Relaxed structures: Pt3GeBi5

The outermost plane of Bi on both faces of a (10-10) film of Pt3GeBi5 was replaced by As, Sn or Sb. The film has 18 atoms in its cell. They relaxed, at the in-plane lattice that an earlier step gave it.

A (10-10) film of Pt3GeBi5, about 11 Å thick (on the ordered crystal's own axes), relaxed in PBEsol:
18
Lattice="6.5635 0 0 0 5.8738 0 0 0 22.986" pbc="T T F"
Bi 6.523 4.564 6.725
Bi 2.475 1.898 6.838
Pt 4.203 5.767 7.393
Bi 5.881 1.79 8.421
Pt 1.533 5.87 8.599
Ge 3.145 3.995 8.675
Pt 4 5.83 10.21
Bi 6.448 4.582 10.444
Bi 1.891 1.668 10.846
Bi 5.172 1.668 12.14
Bi 3.167 4.582 12.542
Pt 0.718 5.83 12.776
Ge 6.427 3.995 14.311
Pt 4.814 5.87 14.387
Bi 2.599 1.79 14.565
Pt 0.921 5.767 15.593
Bi 5.757 1.898 16.148
Bi 3.241 4.564 16.261

A (10-10) film of Pt3GeBi5, about 11 Å thick (on the ordered crystal's own axes), relaxed in r2SCAN:
18
Lattice="6.5635 0 0 0 5.8738 0 0 0 22.986" pbc="T T F"
Bi 6.56 4.692 6.501
Bi 2.481 1.866 6.713
Pt 4.274 5.832 7.36
Bi 6 1.921 8.166
Ge 3.126 4.023 8.467
Pt 1.507 5.862 8.553
Pt 3.91 5.679 10.209
Bi 6.409 4.545 10.377
Bi 1.834 1.545 10.877
Bi 5.116 1.545 12.109
Bi 3.127 4.545 12.609
Pt 0.628 5.679 12.777
Pt 4.789 5.862 14.433
Ge 6.407 4.023 14.519
Bi 2.718 1.921 14.82
Pt 0.992 5.832 15.626
Bi 5.762 1.866 16.273
Bi 3.278 4.692 16.485

A (10-10) film of Pt3GeBi5, about 11 Å thick (on the ordered crystal's own axes), with As for the outermost Bi, relaxed in PBEsol:
18
Lattice="6.5635 0 0 0 5.8738 0 0 0 22.536" pbc="T T F"
As 6.344 4.675 6.909
As 2.685 1.811 7.005
Pt 4.245 5.838 7.338
Bi 6.015 1.963 8.066
Pt 1.525 5.866 8.245
Ge 3.101 3.94 8.432
Pt 3.94 5.742 10.039
Bi 6.406 4.53 10.164
Bi 1.839 1.6 10.613
Bi 5.121 1.6 11.923
Bi 3.124 4.53 12.373
Pt 0.658 5.742 12.497
Ge 6.383 3.94 14.104
Pt 4.807 5.866 14.291
Bi 2.733 1.963 14.47
Pt 0.964 5.838 15.198
As 5.967 1.811 15.531
As 3.062 4.675 15.627

A (10-10) film of Pt3GeBi5, about 11 Å thick (on the ordered crystal's own axes), with As for the outermost Bi, relaxed in r2SCAN:
18
Lattice="6.5635 0 0 0 5.8738 0 0 0 22.536" pbc="T T F"
As 6.363 4.749 6.715
As 2.674 1.834 6.912
Pt 4.285 0.033 7.307
Bi 6.106 2.06 7.851
Pt 1.497 5.864 8.205
Ge 3.096 3.978 8.253
Pt 3.886 5.596 10.038
Bi 6.391 4.489 10.094
Bi 1.802 1.488 10.611
Bi 5.083 1.488 11.925
Bi 3.11 4.489 12.442
Pt 0.604 5.596 12.498
Ge 6.378 3.978 14.283
Pt 4.779 5.864 14.331
Bi 2.824 2.06 14.685
Pt 1.003 0.033 15.229
As 5.956 1.834 15.624
As 3.081 4.749 15.821

A (10-10) film of Pt3GeBi5, about 11 Å thick (on the ordered crystal's own axes), with Sn for the outermost Bi, relaxed in PBEsol:
18
Lattice="6.5635 0 0 0 5.8738 0 0 0 22.536" pbc="T T F"
Sn 2.525 1.935 6.775
Sn 6.44 4.536 6.805
Pt 4.143 5.742 7.117
Bi 5.817 1.706 8.25
Pt 1.529 0.018 8.363
Ge 3.127 4.019 8.52
Pt 4.082 0.004 9.931
Bi 6.489 4.571 10.305
Bi 1.949 1.685 10.609
Bi 5.23 1.685 11.927
Bi 3.207 4.571 12.231
Pt 0.8 0.004 12.605
Ge 6.409 4.019 14.016
Pt 4.811 0.018 14.173
Bi 2.535 1.706 14.287
Pt 0.861 5.742 15.419
Sn 3.159 4.536 15.731
Sn 5.807 1.935 15.761

A (10-10) film of Pt3GeBi5, about 11 Å thick (on the ordered crystal's own axes), with Sn for the outermost Bi, relaxed in r2SCAN:
18
Lattice="6.5635 0 0 0 5.8738 0 0 0 22.536" pbc="T T F"
Sn 2.507 1.941 6.711
Sn 6.445 4.557 6.705
Pt 4.151 5.768 7.054
Bi 5.811 1.716 8.191
Pt 1.506 0.022 8.32
Ge 3.124 4.049 8.431
Pt 4.09 5.837 9.931
Bi 6.504 4.555 10.281
Bi 1.961 1.647 10.591
Bi 5.243 1.647 11.945
Bi 3.223 4.555 12.255
Pt 0.809 5.837 12.605
Ge 6.406 4.049 14.105
Pt 4.788 0.022 14.216
Bi 2.529 1.716 14.345
Pt 0.87 5.768 15.482
Sn 5.789 1.941 15.825
Sn 3.163 4.557 15.832

A (10-10) film of Pt3GeBi5, about 11 Å thick (on the ordered crystal's own axes), with Sb for the outermost Bi, relaxed in PBEsol:
18
Lattice="6.5635 0 0 0 5.8738 0 0 0 22.536" pbc="T T F"
Sb 6.429 4.535 6.7
Sb 2.547 1.902 6.778
Pt 4.203 5.802 7.198
Bi 5.887 1.818 8.238
Pt 1.517 5.872 8.322
Ge 3.143 4.002 8.453
Pt 4.014 5.82 9.987
Bi 6.457 4.559 10.23
Bi 1.901 1.655 10.615
Bi 5.183 1.655 11.921
Bi 3.175 4.559 12.306
Pt 0.732 5.82 12.549
Ge 6.424 4.002 14.083
Pt 4.799 5.872 14.214
Bi 2.605 1.818 14.298
Pt 0.922 5.802 15.338
Sb 5.829 1.902 15.758
Sb 3.148 4.535 15.836

A (10-10) film of Pt3GeBi5, about 11 Å thick (on the ordered crystal's own axes), with Sb for the outermost Bi, relaxed in r2SCAN:
18
Lattice="6.5635 0 0 0 5.8738 0 0 0 22.536" pbc="T T F"
Sb 6.484 4.666 6.437
Sb 2.563 1.869 6.651
Pt 4.291 0.001 7.203
Bi 6.045 1.977 7.947
Ge 3.129 4.019 8.227
Pt 1.503 5.853 8.279
Pt 3.885 5.65 10.001
Bi 6.391 4.534 10.129
Bi 1.809 1.522 10.638
Bi 5.091 1.522 11.898
Bi 3.109 4.534 12.407
Pt 0.603 5.65 12.535
Ge 6.41 4.019 14.31
Pt 4.785 5.853 14.257
Bi 2.763 1.977 14.589
Pt 1.01 0.001 15.333
Sb 5.845 1.869 15.885
Sb 3.202 4.666 16.099
